Relaxed structures from a DFT study of interstitial O in amorphous In-Ga-Zn oxide (In:Ga:Zn = 1:4:1)

They can include metastable forms and reference structures, such as a clean host or a free molecule. Learned potentials proposed many of the starting structures, and made any amorphous part.

A periodic cell (Ga48In12O103Zn12), relaxed in r2SCAN:
175
Lattice="12.8658 0 0 0 12.8658 0 0 0 12.8658" pbc="T T T"
O 4.723 6.297 0.014
O 10.274 1.526 0.118
O 12.501 3.521 0.39
Ga 9.752 6.697 0.366
O 7.386 1.87 0.487
Ga 8.735 0.598 0.633
O 1.748 6.871 0.629
In 6.598 7.104 0.609
Zn 7.959 9.986 0.616
O 4.181 0.476 0.791
Ga 7.97 3.844 0.765
Zn 4.668 4.529 0.802
O 11.537 6.954 0.796
Ga 4.148 11.3 0.79
O 9.639 4.793 0.874
O 0.193 9.237 0.908
O 2.254 11.635 1.108
Zn 12.068 5.167 1.24
Ga 5.678 1.56 1.281
Ga 11.527 2.218 1.301
In 2.017 0.889 1.452
O 6.701 5.159 1.509
O 6.474 8.996 1.468
O 12.784 0.966 1.823
O 3.099 4.52 1.96
O 9.261 9.998 2.048
Ga 1.937 5.902 2.16
O 9.12 6.936 2.213
O 5.329 3.058 2.299
O 9.246 0.327 2.411
Ga 12.512 9.554 2.567
O 4.388 10.715 2.572
O 11.771 11.302 2.603
O 6.342 0.488 2.723
O 8.134 3.347 2.661
Ga 9.936 11.526 2.737
O 10.966 3.065 2.826
O 0.349 5.276 2.782
Ga 9.558 8.457 3.045
Ga 5.638 9.385 3.015
O 2.428 2.091 3.079
In 9.482 4.981 3.071
Zn 2.52 10.888 3.059
O 2.837 7.155 3.244
Ga 3.773 3.373 3.324
Ga 6.512 4.289 3.34
Ga 12.781 12.675 3.262
O 1.19 9.667 3.557
O 1.687 12.557 3.647
O 11.251 8.779 3.655
In 8.031 1.521 3.825
O 5.634 7.717 3.843
O 4.823 4.813 4.102
Ga 5.67 12.33 4.093
Ga 4.268 6.505 4.192
O 6.456 10.648 4.151
O 7.621 5.54 4.306
Ga 11.259 2.227 4.431
Ga 1.951 8.257 4.505
O 8.359 8.635 4.472
O 9.46 11.426 4.536
O 11.758 0.422 4.638
Ga 2.783 0.957 4.583
O 10.619 5.643 4.61
O 4.229 2.141 4.766
In 12.722 5.371 4.823
O 0.376 7.406 4.788
O 6.893 3.088 4.946
Ga 7.278 7.213 5.029
Ga 8.023 10.363 5.042
O 4.016 12.323 4.977
O 9.607 2.023 5.188
O 3.299 9.341 5.255
O 6.78 0.412 5.352
O 12.427 3.252 5.353
Ga 11.99 8.701 5.45
Ga 10.9 11.897 5.635
Ga 5.719 1.972 5.81
O 1.745 4.705 5.803
O 12.124 10.573 5.78
O 3.438 6.849 5.854
Zn 7.681 4.482 6.139
O 1.887 1.478 6.185
Ga 3.494 10.997 6.187
Ga 1.04 3.118 6.408
Ga 10.193 6.016 6.417
O 6.162 7.698 6.415
O 10.644 8.029 6.507
Ga 4.47 8.366 6.482
O 8.425 6.735 6.62
O 1.757 11.516 6.611
O 8.051 10.615 6.824
O 12.004 5.768 6.924
O 0.499 8.64 6.94
Ga 9.73 2.503 7.008
O 9.427 4.31 6.98
Zn 7.967 12.677 7.036
Ga 2.624 5.719 7.108
O 4.799 10.115 7.134
O 10.177 12.553 7.144
Zn 9.115 8.787 7.261
Ga 0.488 10.385 7.424
O 5.168 2.213 7.512
O 6.409 5.018 7.488
Ga 1.899 0.265 7.565
O 8.232 1.663 7.647
Ga 12.753 7.162 7.85
O 11.24 1.996 7.953
O 3.503 4.397 8.049
Ga 6.974 6.807 7.994
O 4.049 7.576 8.219
O 3.548 12.538 8.227
O 6.403 12.484 8.241
O 0.913 3.304 8.258
Ga 5.329 3.918 8.436
In 6.454 10.382 8.415
O 1.558 6.503 8.451
Ga 11.445 12.842 8.451
O 7.74 8.668 8.569
O 12.052 10.938 8.592
O 0.494 0.383 8.696
Ga 5.072 0.834 8.841
O 1.935 10.001 8.913
Ga 12.068 3.237 9.015
O 5.322 7.48 8.957
Ga 2.518 3.414 9.258
O 11.756 7.709 9.315
Ga 7.977 1.652 9.454
Ga 2.977 8.573 9.466
O 11.137 4.707 9.56
O 7.8 6.357 9.639
Ga 3.128 11.331 9.593
O 3.454 1.919 9.653
O 6.339 2.454 9.722
O 4.303 9.939 9.936
O 9.262 2.797 10.101
O 10.941 0.076 10.231
O 5.089 4.672 10.174
In 8.952 4.808 10.28
In 11.936 9.712 10.304
Ga 11.537 6.269 10.443
O 8.159 0.197 10.536
Zn 1.689 6.082 10.462
O 6.919 10.417 10.515
O 5.185 0.081 10.623
In 8.255 8.305 10.613
O 12.467 2.325 10.665
O 9.875 9.79 10.681
In 0.395 0.218 10.82
O 1.938 4.154 10.839
Zn 5.04 6.507 10.752
O 3.13 7.319 10.778
Zn 9.55 11.658 10.897
Zn 10.522 1.783 11.096
O 2.403 12.167 11.05
Ga 6.008 3.489 11.227
O 9.93 6.404 11.329
O 0.689 8.737 11.293
Ga 6.746 12.116 11.299
O 0.09 6.059 11.537
O 6.13 8.046 11.507
Ga 5.304 9.693 11.505
In 3.676 1.16 11.602
O 12.625 11.338 11.639
Ga 0.752 3.222 11.866
O 7.53 4.297 11.871
O 1.667 1.61 12.324
O 4.893 2.796 12.517
In 1.423 10.398 12.456
O 5.697 11.177 12.645
O 8.452 8.021 12.745
O 3.586 9.63 12.659
O 8.367 11.808 12.72
Ga 0.195 7.608 12.763
Zn 3.331 7.666 12.772

A periodic cell (Ga48In12O103Zn12), relaxed in HSE06:
175
Lattice="12.8658 0 0 0 12.8658 0 0 0 12.8658" pbc="T T T"
O 4.726 6.313 0.017
O 10.281 1.507 0.124
O 12.497 3.515 0.375
Ga 9.76 6.689 0.373
O 7.392 1.875 0.507
Ga 8.734 0.597 0.638
In 6.596 7.11 0.596
Zn 7.978 9.977 0.622
O 1.747 6.902 0.661
O 4.195 0.473 0.775
Ga 7.96 3.852 0.775
Zn 4.663 4.537 0.801
O 11.543 6.94 0.794
Ga 4.15 11.294 0.774
O 9.622 4.797 0.897
O 0.17 9.252 0.911
O 2.259 11.646 1.09
Zn 12.089 5.16 1.247
Ga 5.678 1.564 1.283
Ga 11.534 2.212 1.294
In 2.025 0.886 1.432
O 6.701 5.176 1.508
O 6.491 8.983 1.475
O 12.8 0.968 1.812
O 3.093 4.517 1.958
O 9.272 10.001 2.058
Ga 1.944 5.904 2.169
O 9.142 6.951 2.219
O 5.334 3.066 2.292
O 9.219 0.321 2.419
O 4.377 10.684 2.544
Ga 12.504 9.568 2.573
O 11.768 11.315 2.608
O 6.333 0.512 2.742
O 8.128 3.366 2.674
Ga 9.934 11.534 2.741
O 10.966 3.046 2.817
O 0.359 5.28 2.795
Ga 5.643 9.389 3.008
Zn 2.516 10.898 3.032
O 2.464 2.063 3.052
In 9.463 5.003 3.071
Ga 9.565 8.466 3.059
Ga 3.781 3.368 3.311
Ga 6.508 4.302 3.338
O 2.836 7.139 3.269
Ga 12.784 12.688 3.252
O 1.197 9.663 3.535
O 1.682 12.554 3.646
O 11.257 8.786 3.664
In 8.024 1.543 3.825
O 5.621 7.738 3.865
O 4.818 4.818 4.081
O 6.461 10.665 4.131
Ga 5.683 12.347 4.109
Ga 4.272 6.509 4.212
O 7.609 5.557 4.303
Ga 11.249 2.228 4.425
Ga 1.94 8.262 4.488
O 8.351 8.643 4.473
O 9.471 11.415 4.537
O 11.755 0.424 4.624
Ga 2.787 0.95 4.571
O 10.619 5.63 4.599
O 4.22 2.145 4.769
In 12.718 5.375 4.826
O 0.377 7.41 4.807
O 6.886 3.1 4.946
Ga 7.272 7.225 5.035
Ga 8.02 10.373 5.032
O 4.016 12.309 4.962
O 9.602 2.011 5.187
O 12.422 3.25 5.342
O 3.28 9.312 5.28
O 6.777 0.434 5.357
Ga 11.986 8.698 5.466
Ga 10.913 11.894 5.625
Ga 5.711 1.99 5.808
O 1.729 4.694 5.807
O 12.13 10.569 5.79
O 3.47 6.819 5.881
Zn 7.674 4.498 6.142
O 1.877 1.466 6.165
Ga 3.492 10.978 6.17
Ga 1.029 3.104 6.396
Ga 10.188 6.015 6.402
O 6.163 7.695 6.426
O 10.625 8.027 6.495
Ga 4.47 8.353 6.494
O 8.42 6.731 6.616
O 1.766 11.496 6.619
O 8.039 10.618 6.812
O 11.993 5.777 6.909
Ga 9.732 2.504 7.006
O 9.43 4.306 6.952
O 0.474 8.633 6.963
Zn 7.958 12.686 7.042
Ga 2.618 5.698 7.104
O 4.8 10.113 7.123
O 10.193 12.539 7.135
Zn 9.1 8.786 7.257
Ga 0.489 10.375 7.436
Ga 1.89 0.254 7.543
O 5.183 2.221 7.516
O 6.417 5.02 7.509
O 8.255 1.655 7.671
Ga 12.749 7.146 7.86
O 11.232 1.994 7.958
Ga 6.978 6.806 8.003
O 3.505 4.391 8.055
O 0.916 3.269 8.247
O 4.063 7.597 8.24
O 6.393 12.48 8.242
O 3.533 12.558 8.232
Ga 5.33 3.921 8.446
O 1.547 6.468 8.439
In 6.454 10.388 8.398
Ga 11.437 12.826 8.451
O 7.727 8.675 8.569
O 12.058 10.923 8.607
O 0.485 0.363 8.674
Ga 5.067 0.839 8.837
O 1.944 10.004 8.919
Ga 12.078 3.216 9.019
O 5.308 7.47 8.956
Ga 2.514 3.405 9.249
O 11.764 7.688 9.331
Ga 7.985 1.664 9.471
Ga 2.998 8.597 9.478
O 11.165 4.687 9.573
O 7.845 6.37 9.633
Ga 3.122 11.346 9.589
O 3.476 1.936 9.663
O 6.347 2.462 9.724
O 4.302 9.961 9.936
O 9.262 2.809 10.127
O 10.931 0.065 10.223
O 5.102 4.678 10.178
In 8.958 4.811 10.309
In 11.924 9.702 10.309
Zn 1.688 6.081 10.446
O 8.149 0.205 10.548
Ga 11.551 6.249 10.457
O 6.912 10.425 10.494
O 5.18 0.092 10.618
In 8.242 8.314 10.606
O 12.483 2.291 10.664
O 9.87 9.778 10.681
In 0.401 0.203 10.79
O 1.914 4.146 10.818
Zn 5.022 6.513 10.759
O 3.118 7.332 10.776
Zn 9.543 11.654 10.919
O 2.395 12.19 11.034
Zn 10.526 1.768 11.098
Ga 6.011 3.49 11.226
O 0.665 8.755 11.311
Ga 6.733 12.117 11.276
O 9.954 6.361 11.352
O 0.108 6.076 11.546
O 6.131 8.059 11.506
Ga 5.306 9.701 11.494
In 3.685 1.169 11.598
O 12.63 11.345 11.625
Ga 0.758 3.203 11.863
O 7.529 4.29 11.877
O 1.694 1.621 12.33
O 4.899 2.8 12.514
In 1.4 10.404 12.466
O 3.575 9.646 12.641
O 5.7 11.176 12.629
O 8.451 7.994 12.729
O 8.38 11.807 12.726
Ga 0.194 7.615 12.774
Zn 3.323 7.676 12.768

A periodic cell (Ga48In12O103Zn12, charge -1, net moment 1 μB), relaxed in r2SCAN:
175
Lattice="12.8658 0 0 0 12.8658 0 0 0 12.8658" pbc="T T T"
O 10.294 1.543 0.113
O 4.727 6.389 0.137
Zn 3.399 7.867 0.34
O 12.503 3.518 0.411
Ga 9.747 6.715 0.382
O 7.427 1.889 0.457
Ga 8.766 0.604 0.63
O 1.771 6.857 0.642
O 4.199 0.558 0.715
In 6.636 7.129 0.665
Zn 7.913 10.058 0.652
Ga 4.185 11.439 0.722
Ga 8.008 3.843 0.776
Zn 4.699 4.559 0.823
O 9.681 4.8 0.918
O 11.521 6.987 0.859
O 0.257 9.242 0.963
O 2.265 11.664 1.058
Ga 5.726 1.572 1.25
Ga 11.543 2.203 1.319
Zn 12.005 5.158 1.26
In 2.004 0.891 1.439
O 6.723 5.145 1.509
O 6.461 9.038 1.458
O 12.78 0.933 1.835
O 3.086 4.449 1.912
Ga 1.908 5.812 2.128
O 9.252 9.988 2.057
O 9.064 6.946 2.218
O 3.695 8.772 2.192
O 5.345 3.042 2.278
O 9.278 0.321 2.407
Ga 12.52 9.534 2.614
O 4.51 11.123 2.557
O 11.773 11.281 2.627
O 6.394 0.494 2.67
O 8.153 3.329 2.667
Ga 9.941 11.511 2.744
O 10.979 3.039 2.846
O 0.32 5.242 2.792
Ga 5.406 9.31 2.933
Zn 2.565 10.785 2.917
O 2.414 2.066 3.076
In 9.478 4.981 3.101
Ga 9.539 8.454 3.073
Ga 3.78 3.328 3.298
Ga 6.524 4.249 3.342
O 2.784 7 3.297
Ga 12.811 12.638 3.283
O 1.191 9.683 3.604
O 1.722 12.498 3.618
O 11.235 8.767 3.682
In 8.045 1.476 3.829
O 5.686 7.631 3.846
Ga 5.592 12.227 3.906
O 4.827 4.759 4.07
O 6.357 10.534 4.129
Ga 4.295 6.457 4.207
O 7.62 5.501 4.332
Ga 11.303 2.214 4.452
Ga 1.973 8.237 4.487
O 8.365 8.613 4.523
O 9.426 11.408 4.538
Ga 2.786 0.91 4.57
O 10.65 5.648 4.604
O 11.772 0.392 4.652
O 4.227 2.109 4.736
O 0.376 7.424 4.801
O 6.889 3.028 4.939
In 12.77 5.378 4.863
Ga 7.217 7.205 5.012
Ga 7.939 10.357 4.997
O 4.043 12.341 5.024
O 9.634 2.015 5.187
O 3.335 9.295 5.22
O 6.775 0.331 5.28
O 12.491 3.243 5.353
Ga 11.991 8.684 5.493
Ga 10.889 11.859 5.634
Ga 5.712 1.871 5.771
O 3.453 6.817 5.807
O 12.126 10.55 5.808
O 1.754 4.798 5.937
Zn 7.674 4.407 6.117
Ga 3.494 10.945 6.111
O 1.891 1.471 6.166
Ga 1.117 3.16 6.422
Ga 10.201 6.015 6.401
O 6.13 7.598 6.496
O 10.631 8.039 6.549
O 8.455 6.74 6.575
Ga 4.419 8.294 6.592
O 1.772 11.463 6.63
O 8.016 10.593 6.798
O 11.977 5.758 6.932
Ga 9.736 2.495 7.006
O 9.421 4.303 6.967
O 0.494 8.592 7.014
Zn 7.944 12.677 6.986
O 4.775 10.091 7.119
O 10.161 12.53 7.138
Zn 9.053 8.818 7.206
Ga 2.706 5.9 7.279
Ga 1.877 0.244 7.529
O 5.188 2.201 7.479
O 6.458 4.995 7.511
Ga 0.508 10.345 7.479
O 8.225 1.658 7.625
Ga 7.138 6.732 7.935
Ga 12.728 7.111 7.917
O 11.232 1.984 7.96
O 3.539 4.427 8.077
O 3.788 7.523 8.162
O 6.392 12.51 8.223
O 0.929 3.232 8.277
O 3.515 12.57 8.25
In 6.409 10.415 8.382
Ga 11.431 12.808 8.448
Ga 5.341 3.917 8.451
O 7.612 8.626 8.537
O 1.412 6.324 8.6
O 12.027 10.907 8.597
O 0.476 0.341 8.674
Ga 5.02 0.839 8.791
Ga 12.082 3.222 9.009
O 1.903 10.008 9.004
Ga 2.503 3.486 9.267
Ga 7.951 1.686 9.428
O 11.71 7.685 9.36
Ga 3.026 8.565 9.433
O 3.496 2.01 9.638
O 11.171 4.695 9.585
O 7.881 6.361 9.604
Ga 3.113 11.337 9.595
O 6.361 2.597 9.692
O 4.362 9.973 9.858
O 9.271 2.792 10.079
O 10.929 0.064 10.227
O 5.158 4.83 10.178
In 9.002 4.802 10.288
In 11.906 9.693 10.312
O 8.148 0.246 10.534
Ga 11.569 6.25 10.497
O 6.94 10.448 10.474
O 5.191 0.16 10.59
Zn 1.716 6.16 10.606
In 8.211 8.331 10.589
O 9.837 9.79 10.644
O 12.475 2.319 10.67
In 0.409 0.225 10.806
O 1.957 4.182 10.88
O 3.124 7.441 10.886
Zn 9.539 11.665 10.915
Zn 4.873 6.536 10.953
O 2.419 12.221 11.037
Zn 10.521 1.774 11.083
Ga 6.046 3.607 11.218
Ga 6.731 12.156 11.23
O 0.614 8.72 11.339
O 9.957 6.365 11.376
O 6.086 8.052 11.39
Ga 5.304 9.73 11.473
In 3.684 1.261 11.57
O 0.082 6.027 11.633
O 12.631 11.343 11.624
Ga 0.746 3.246 11.875
O 7.593 4.34 11.886
O 1.673 1.638 12.325
In 1.425 10.397 12.432
O 4.931 2.884 12.482
O 3.623 9.787 12.575
O 5.764 11.232 12.607
O 8.425 8.012 12.718
O 8.449 11.814 12.715
Ga 0.199 7.608 12.829

A periodic cell (Ga48In12O103Zn12, charge -1, net moment 1 μB), relaxed in HSE06:
175
Lattice="12.8658 0 0 0 12.8658 0 0 0 12.8658" pbc="T T T"
O 10.296 1.554 0.126
O 4.74 6.396 0.119
Zn 3.396 7.87 0.298
O 12.499 3.526 0.396
Ga 9.758 6.699 0.399
O 7.436 1.886 0.486
Ga 8.778 0.6 0.641
In 6.633 7.131 0.646
O 4.225 0.559 0.684
O 1.767 6.891 0.673
Zn 7.972 10.032 0.66
Ga 4.212 11.448 0.699
Ga 8.002 3.844 0.786
Zn 4.697 4.564 0.819
O 9.666 4.799 0.939
O 11.532 6.985 0.852
O 0.236 9.27 0.958
O 2.282 11.681 1.039
Ga 5.736 1.566 1.257
Ga 11.546 2.217 1.319
Zn 12.046 5.17 1.265
In 2.006 0.89 1.422
O 6.481 9.033 1.44
O 6.726 5.16 1.506
O 12.789 0.947 1.821
O 3.089 4.46 1.913
Ga 1.927 5.831 2.145
O 9.261 9.967 2.103
O 9.101 6.95 2.236
O 3.73 8.768 2.177
O 5.353 3.046 2.265
O 9.261 0.331 2.432
O 4.527 11.116 2.532
Ga 12.519 9.56 2.615
O 11.763 11.298 2.631
O 6.383 0.509 2.693
O 8.149 3.344 2.681
Ga 9.928 11.519 2.735
O 10.98 3.031 2.849
O 0.341 5.256 2.806
Ga 5.44 9.312 2.919
Zn 2.574 10.826 2.902
O 2.452 2.047 3.042
In 9.469 4.992 3.103
Ga 9.566 8.444 3.11
Ga 3.792 3.328 3.28
Ga 6.526 4.262 3.336
O 2.799 7.001 3.318
Ga 12.8 12.662 3.267
O 1.212 9.691 3.567
O 1.706 12.512 3.607
O 11.264 8.766 3.693
In 8.036 1.489 3.833
O 5.688 7.649 3.866
Ga 5.592 12.224 3.906
O 4.832 4.764 4.044
O 6.373 10.542 4.113
Ga 4.306 6.459 4.219
O 7.613 5.514 4.332
Ga 11.286 2.219 4.459
Ga 1.97 8.251 4.455
O 8.371 8.612 4.541
O 9.436 11.401 4.535
O 11.771 0.4 4.645
Ga 2.783 0.91 4.555
O 10.654 5.636 4.596
O 4.213 2.115 4.736
O 0.395 7.433 4.828
O 6.883 3.033 4.936
In 12.772 5.389 4.866
Ga 7.214 7.211 5.026
Ga 7.951 10.36 4.986
O 4.026 12.318 4.998
O 9.623 2.001 5.198
O 6.758 0.343 5.287
O 12.482 3.249 5.344
O 3.316 9.267 5.251
Ga 11.999 8.685 5.513
Ga 10.898 11.86 5.62
Ga 5.701 1.887 5.758
O 3.511 6.774 5.836
O 12.126 10.549 5.821
O 1.74 4.792 5.941
O 1.874 1.466 6.143
Zn 7.669 4.418 6.115
Ga 3.483 10.929 6.106
Ga 1.1 3.155 6.41
Ga 10.202 6.004 6.389
O 6.143 7.604 6.519
O 10.624 8.032 6.536
O 8.46 6.725 6.572
Ga 4.42 8.277 6.606
O 1.764 11.444 6.623
O 8.003 10.592 6.786
O 9.422 4.29 6.946
O 11.97 5.762 6.926
Ga 9.724 2.486 7.016
O 0.466 8.591 7.045
Zn 7.917 12.684 6.991
O 4.777 10.088 7.109
O 10.164 12.513 7.124
Zn 9.054 8.813 7.201
Ga 2.701 5.888 7.273
Ga 1.843 0.232 7.495
O 5.196 2.212 7.471
O 6.468 4.995 7.527
Ga 0.506 10.339 7.502
O 8.24 1.635 7.673
Ga 7.162 6.722 7.941
Ga 12.72 7.098 7.927
O 11.214 1.976 7.972
O 3.539 4.431 8.087
O 3.759 7.546 8.171
O 3.482 12.585 8.226
O 0.921 3.207 8.264
In 6.418 10.398 8.343
O 6.384 12.502 8.259
Ga 5.339 3.923 8.455
O 7.624 8.618 8.539
Ga 11.399 12.78 8.451
O 0.445 0.319 8.643
O 1.404 6.299 8.587
O 12.02 10.889 8.618
Ga 4.982 0.846 8.755
Ga 12.083 3.196 9.013
O 1.906 10.034 9.003
Ga 2.486 3.487 9.251
O 11.717 7.665 9.38
Ga 3.026 8.598 9.441
Ga 7.945 1.683 9.469
O 3.488 2.028 9.632
O 11.194 4.668 9.611
O 7.932 6.36 9.601
Ga 3.112 11.368 9.595
O 6.35 2.591 9.699
O 4.343 9.995 9.867
O 9.264 2.792 10.108
O 10.883 0.048 10.22
O 5.181 4.846 10.17
In 9.014 4.795 10.321
In 11.888 9.681 10.323
O 6.922 10.454 10.423
O 5.091 0.144 10.536
Ga 11.579 6.229 10.512
O 8.095 0.27 10.632
Zn 1.717 6.161 10.584
In 8.218 8.319 10.583
O 12.49 2.278 10.671
O 9.828 9.765 10.656
In 0.394 0.203 10.764
O 1.926 4.176 10.858
Zn 4.869 6.551 10.939
O 3.119 7.455 10.881
Zn 9.535 11.65 11.005
O 2.382 12.242 11.022
Zn 10.522 1.758 11.094
Ga 6.63 12.162 11.099
Ga 6.048 3.616 11.211
O 9.98 6.321 11.402
O 6.097 8.066 11.376
O 0.609 8.755 11.351
Ga 5.308 9.735 11.461
In 3.675 1.301 11.565
O 0.103 6.061 11.636
O 12.614 11.356 11.619
Ga 0.748 3.228 11.873
O 7.592 4.327 11.892
O 1.702 1.662 12.341
In 1.402 10.426 12.438
O 4.929 2.898 12.465
O 3.64 9.808 12.572
O 5.791 11.258 12.56
O 8.428 7.973 12.709
Ga 0.204 7.629 12.833
O 8.622 11.77 12.807

A periodic cell (Ga48In12O103Zn12, charge -2), relaxed in r2SCAN:
175
Lattice="12.8658 0 0 0 12.8658 0 0 0 12.8658" pbc="T T T"
O 10.317 1.551 0.087
O 4.693 6.494 0.284
O 7.451 1.922 0.439
O 12.491 3.512 0.382
Ga 9.752 6.713 0.373
Ga 8.787 0.648 0.624
O 4.239 0.578 0.69
In 6.654 7.154 0.724
Ga 4.204 11.463 0.727
Ga 8.026 3.856 0.777
Zn 4.72 4.586 0.818
O 1.789 6.892 0.754
Zn 3.413 7.983 0.768
Zn 7.625 10.304 0.78
O 9.708 4.806 0.944
O 11.525 7.003 0.858
O 0.283 9.251 0.959
O 2.275 11.701 1.011
Ga 5.774 1.548 1.248
Zn 11.95 5.146 1.24
Ga 11.556 2.198 1.312
In 2.012 0.906 1.443
O 6.724 5.132 1.495
O 6.339 9.054 1.514
O 12.789 0.928 1.82
O 3.067 4.312 1.796
O 9.103 10.045 2.047
Ga 1.885 5.658 2.105
O 9.028 6.96 2.209
O 5.382 3.006 2.258
O 9.301 0.353 2.393
O 4.547 11.264 2.546
O 3.484 8.909 2.557
Ga 12.468 9.559 2.576
O 11.721 11.305 2.562
O 6.465 0.478 2.662
O 8.171 3.337 2.673
Ga 9.899 11.522 2.733
O 10.964 3.006 2.834
O 0.274 5.128 2.755
Zn 2.568 10.79 2.833
Ga 9.47 8.495 3.034
Ga 5.262 9.315 3.002
O 2.399 2.061 3.102
In 9.476 5.004 3.114
Ga 3.804 3.271 3.247
Ga 6.539 4.224 3.338
Ga 12.805 12.614 3.258
O 2.653 6.628 3.479
O 11.168 8.814 3.634
O 1.095 9.808 3.602
O 1.722 12.5 3.578
In 8.067 1.476 3.837
O 5.654 7.586 3.851
Ga 5.579 12.244 3.903
O 4.833 4.683 4.007
Ga 2.048 8.294 4.111
Ga 4.288 6.372 4.225
O 6.285 10.519 4.176
O 7.609 5.506 4.332
Ga 11.328 2.213 4.441
O 8.332 8.623 4.511
O 9.389 11.425 4.529
O 11.779 0.377 4.636
Ga 2.794 0.87 4.57
O 10.684 5.658 4.579
O 4.281 2.022 4.681
O 0.416 7.5 4.669
In 12.834 5.442 4.827
O 6.914 3.026 4.956
Ga 7.189 7.214 5.014
Ga 7.896 10.359 4.992
O 4.018 12.289 5.043
O 9.659 2.001 5.185
O 6.78 0.326 5.278
O 12.505 3.261 5.329
O 3.249 9.158 5.307
Ga 12.031 8.681 5.441
Ga 10.87 11.856 5.617
Ga 5.73 1.869 5.78
O 12.102 10.546 5.8
O 3.768 6.604 5.935
O 1.761 4.81 5.952
Zn 7.686 4.429 6.127
Ga 3.453 10.856 6.073
O 1.903 1.469 6.151
Ga 1.121 3.165 6.397
Ga 10.225 6.032 6.367
O 6.209 7.713 6.54
O 10.636 8.047 6.482
O 8.474 6.726 6.559
Ga 4.423 8.242 6.609
O 1.755 11.439 6.622
O 8.015 10.601 6.79
O 9.448 4.305 6.949
O 12.001 5.774 6.889
Ga 9.749 2.496 6.995
O 0.464 8.57 7.007
Zn 7.939 12.677 6.989
O 4.742 10.068 7.128
O 10.159 12.527 7.13
Zn 9.079 8.828 7.183
Ga 2.739 5.886 7.296
Ga 1.868 0.225 7.499
O 5.205 2.211 7.485
O 6.475 5.027 7.523
Ga 0.483 10.323 7.46
O 8.228 1.666 7.611
Ga 7.182 6.76 7.941
Ga 12.743 7.093 7.919
O 11.24 1.973 7.951
O 3.561 4.413 8.111
O 3.733 7.54 8.178
O 6.372 12.499 8.205
O 0.949 3.193 8.257
In 6.403 10.396 8.35
O 3.497 12.576 8.251
Ga 11.432 12.783 8.441
Ga 5.363 3.953 8.477
O 1.403 6.266 8.6
O 7.673 8.652 8.552
O 12.004 10.884 8.59
O 0.475 0.313 8.657
Ga 5.003 0.828 8.773
Ga 12.107 3.202 8.994
O 1.864 10.014 9.011
Ga 2.508 3.463 9.258
Ga 7.957 1.714 9.414
O 11.73 7.663 9.368
Ga 2.993 8.574 9.45
O 3.515 2.002 9.637
O 11.229 4.687 9.574
O 7.939 6.383 9.599
Ga 3.086 11.337 9.575
O 6.395 2.671 9.687
O 4.325 9.98 9.883
O 9.297 2.8 10.06
O 10.941 0.057 10.223
O 5.184 4.906 10.216
In 9.042 4.814 10.275
In 11.91 9.68 10.316
O 8.16 0.24 10.472
Ga 11.627 6.229 10.513
O 6.911 10.446 10.454
O 5.221 0.194 10.593
Zn 1.742 6.141 10.597
In 8.192 8.358 10.616
O 12.504 2.299 10.656
O 9.844 9.797 10.668
In 0.429 0.215 10.795
O 1.968 4.163 10.87
O 3.088 7.451 10.886
Zn 9.543 11.668 10.907
O 2.433 12.226 11.031
Zn 10.544 1.775 11.059
Zn 4.803 6.573 11.074
Ga 6.08 3.665 11.223
Ga 6.746 12.159 11.194
O 0.613 8.708 11.346
O 10.025 6.312 11.391
O 6.077 8.06 11.41
Ga 5.268 9.713 11.486
In 3.714 1.3 11.576
O 12.652 11.334 11.612
O 0.132 6.011 11.668
Ga 0.76 3.238 11.873
O 7.648 4.355 11.883
O 1.696 1.644 12.328
In 1.454 10.387 12.412
O 4.955 2.927 12.461
O 3.647 9.78 12.645
O 5.808 11.22 12.62
O 8.407 7.924 12.701
O 8.406 11.883 12.701
Ga 0.237 7.597 12.853
